Relaxed crystal structures

WSi2 (P6222), relaxed in r2SCAN+rVV10:
{"group": "P6_222", "cell": {"a": 4.572, "c": 6.601}, "sites": [["W", "3c", 0.5, 0, 0], ["Si", "6i", 0.1636, 0.3272, 0]]}

Na2BaSi4 (Ima2), relaxed in r2SCAN+rVV10:
{"group": "Ima2", "cell": {"a": 9.478, "b": 17.932, "c": 8.522}, "sites": [["Na", "4a", 0, 0, 0], ["Na", "4b", 0.25, 0.1267, 0.1675], ["Na", "8c", 0.0324, 0.226, 0.5005], ["Ba", "4a", 0, 0, 0.4976], ["Ba", "4b", 0.25, 0.667, 0.3295], ["Si", "4b", 0.25, 0.027, 0.7763], ["Si", "4b", 0.25, 0.1189, 0.5726], ["Si", "4b", 0.25, 0.5456, 0.7226], ["Si", "4b", 0.25, 0.6347, 0.9366], ["Si", "8c", 0.1207, 0.6592, 0.7022], ["Si", "8c", 0.1216, 0.1409, 0.8092]]}

NaSi (C2/c), relaxed in r2SCAN+rVV10:
{"group": "C2/c", "cell": {"a": 12.014, "b": 6.351, "c": 11.008, "beta": 117.7}, "sites": [["Na", "8f", 0.1369, 0.0899, 0.4569], ["Na", "8f", 0.1441, 0.3298, 0.1452], ["Si", "8f", 0.0663, 0.1912, 0.6919], ["Si", "8f", 0.0943, 0.452, 0.8589]]}
